Relaxed surfaces of AuSi2P3 (Cc)

Miller indices refer to the conventional cell with roughly a = 6.5 Å, b = 11.3 Å, c = 6.5 Å, beta = 109.0°. A slab's termination, or an adsorbate's site, needn't be the most stable one. Unless it was free, the lattice is the bulk crystal's, which may come from another functional.

A (101) slab (12 Au, 36 P and 24 Si atoms), relaxed in r2SCAN with the first 24 atoms held:
72
Lattice="10.5937 0 0 0 11.3762 0 0 0 23.844" pbc="T T F"
P 4.033 0.932 10.91
P 9.33 4.756 10.91
Si 0.087 6.611 10.916
Si 5.384 10.454 10.916
P 9.324 1.019 11.034
Si 5.265 2.838 11.013
Si 10.561 2.85 11.013
P 4.028 4.67 11.034
Au 5.291 6.737 10.962
P 9.223 8.363 11.011
P 3.926 8.701 11.011
Au 10.588 10.328 10.962
Si 8.034 0.922 12.816
Si 2.737 4.766 12.816
P 1.387 6.621 12.81
P 6.684 10.444 12.81
Au 2.645 1.049 12.861
P 6.576 2.675 12.911
P 1.279 3.013 12.911
Au 7.942 4.64 12.861
P 6.678 6.707 12.934
Si 2.618 8.526 12.913
Si 7.915 8.538 12.913
P 1.381 10.358 12.934
P 9.497 0.821 6.533
P 4.2 4.867 6.533
P 3.791 1.282 7.088
P 9.088 4.406 7.088
P 3.828 8.414 7.186
P 9.124 8.65 7.186
Au 10.15 6.493 7.582
Au 4.853 10.571 7.582
Si 10.033 2.511 7.843
Si 4.736 3.177 7.843
Si 4.864 6.562 7.784
Si 10.161 10.502 7.784
Au 8.374 0.873 8.818
Au 3.077 4.815 8.818
Si 2.703 0.968 8.979
Si 8 4.72 8.979
P 6.728 6.605 9.017
P 1.431 10.46 9.017
P 1.425 6.671 9.09
Si 7.966 8.514 9.068
Si 2.669 8.55 9.068
P 6.722 10.393 9.09
P 1.273 2.773 9.164
P 6.57 2.915 9.164
P 9.286 0.983 14.708
P 3.989 4.706 14.708
Si 5.284 6.588 14.675
P 3.928 8.419 14.729
P 9.225 8.646 14.729
Si 10.581 10.477 14.675
Si 0.027 2.847 14.829
Si 5.324 2.841 14.829
P 4.283 0.853 14.859
P 9.58 4.835 14.859
Au 0.392 6.836 15.091
Au 5.689 10.228 15.091
Si 2.313 0.9 15.728
Si 7.609 4.788 15.728
Si 2.126 8.306 16.116
Si 7.422 8.758 16.116
Au 7.596 0.888 16.445
Au 2.299 4.8 16.445
P 6.568 6.644 16.529
P 1.271 10.42 16.529
P 1.264 2.606 16.634
P 6.561 3.082 16.634
P 1.418 6.769 17.446
P 6.715 10.295 17.446

A (010) slab (4 Au, 12 P and 8 Si atoms), relaxed in r2SCAN with the first 8 atoms held:
24
Lattice="6.5223 0 0 -2.0879 6.1717 0 0 0 23.7513" pbc="T T F"
Au 1.145 6.157 10.827
P 5.509 0.781 10.857
P 1.136 3.762 10.943
Si 5.499 2.98 10.953
Si 2.238 2.98 12.798
P 4.398 3.762 12.808
P 2.248 0.781 12.894
Au 4.406 6.157 12.924
P 5.427 0.574 7.077
P 1.3 3.895 7.16
Au -0.769 2.851 7.667
Si 1.542 5.901 8.009
P 2.008 0.867 8.916
Si 6.417 0.031 8.967
Si 2.176 3.133 9.021
P 4.328 3.914 9.226
P 1.067 3.914 14.525
Si 5.437 3.133 14.73
Si 3.156 0.031 14.784
P 5.269 0.867 14.835
Si -1.719 5.901 15.742
Au 2.492 2.851 16.084
P 4.561 3.895 16.591
P 2.166 0.574 16.674

A (13-3) slab (12 Au, 36 P and 24 Si atoms), relaxed in r2SCAN with the first 24 atoms held:
72
Lattice="11.3077 0 0 -3.7787 10.7365 0 0 0 23.8528" pbc="T T F"
Au -1.344 8.653 10.921
P 4.329 9.911 10.882
Si 2.523 3.315 10.974
Si 6.176 3.406 11.027
Au 10.07 3.427 11.021
P 4.323 4.596 11.015
P 8.053 4.723 10.984
P 0.734 4.782 11.05
Si 2.376 8.738 11.001
Si 6.293 8.692 10.98
P -3.243 10.113 11
P 0.62 10.064 11.085
Au 8.112 0.597 12.807
P 2.477 1.855 12.768
Si 4.441 0.636 12.866
Si 0.524 0.682 12.887
P 6.212 2.057 12.886
Si 8.199 5.995 12.86
Si 0.545 6.086 12.913
Au 4.439 6.107 12.907
P -1.308 7.277 12.901
P 2.422 7.403 12.87
P 6.411 7.462 12.936
P 10.076 2.008 12.971
P 4.409 4.326 6.486
P 0.297 9.829 6.809
P 7.986 4.945 7.085
P 3.98 10.36 7.055
P 0.823 4.91 7.158
P -3.085 10.102 7.316
Au -1.258 3.788 7.565
Au 6.004 9.201 7.635
Si 6.182 3.862 7.732
Si 2.682 3.877 7.801
Si 2.15 9.387 7.882
Si -1.317 9.023 8.089
Au 4.408 5.507 8.793
Au 4.446 0.48 8.904
Si 8.193 0.613 8.994
Si 7.973 5.972 9.049
Si 0.467 0.685 9.073
P 9.972 1.95 9.057
P 2.471 2.007 9.135
Si 0.693 5.993 9.072
P -1.319 7.056 9.103
P 6.189 7.317 9.118
P 2.411 7.489 9.133
P 6.325 2.097 9.19
P 8.145 4.586 14.686
P 0.59 4.71 14.737
Si 2.552 8.809 14.723
Si 6.248 3.323 14.805
Si 10.056 3.294 14.788
P 4.313 4.479 14.789
P -3.082 10.042 14.771
P 4.393 10.012 14.82
P 0.624 10.154 14.756
Si 6.226 8.763 14.861
Au 2.465 2.866 15.045
Au -1.128 8.333 15.112
Si 4.358 6.465 15.685
Si 0.763 1.208 16.078
Si 4.306 1.224 16.14
Si 0.353 6.526 16.13
Au 8.241 1.122 16.325
Au 8.255 6.278 16.381
P 2.436 7.416 16.477
P 6.135 7.407 16.609
P 6.162 2.263 16.752
P 10.263 2.319 16.789
P 2.512 1.742 17.34
P -1.164 7.27 17.453

A (11-1) slab (6 Au, 18 P and 12 Si atoms), relaxed in r2SCAN with the first 12 atoms held:
36
Lattice="6.5549 0 0 -2.1992 7.2744 0 0 0 27.4445" pbc="T T F"
P 1.959 0.665 11.912
P 0.972 4.206 11.943
Au 5.202 3.578 12.216
Si 6.361 0.006 12.353
P 5.24 1.527 13.484
P 4.177 5.305 13.526
Si 3.145 0.914 13.832
Si 2.056 4.555 13.838
P 0.825 6.168 14.951
P 2.218 2.619 15.093
Au -0.052 1.983 15.502
Si -1.312 5.619 15.533
P 4.628 0.514 7.024
P 2.644 5.526 7.222
Au 2.445 1.133 7.679
P -0.683 6.192 8.364
Si 0.924 4.757 8.462
P 0.817 2.494 8.744
Si 5.256 1.486 8.994
Si 3.967 5.291 9.03
P 4.096 3.211 10.114
P 3.106 6.943 10.388
Au 0.655 6.125 10.497
Si 1.961 2.639 10.734
P 5.276 3.649 16.71
P 4.343 7.208 16.735
Au 2.011 6.552 16.997
Si 3.137 3 17.148
P 1.882 4.436 18.241
P 3.131 1.051 18.262
Si 1.073 0.194 18.702
Si -0.225 3.911 18.728
Si 4.621 0.401 19.822
P -0.183 1.828 19.776
Au 3.381 5.41 19.772
P -0.837 5.658 20.097
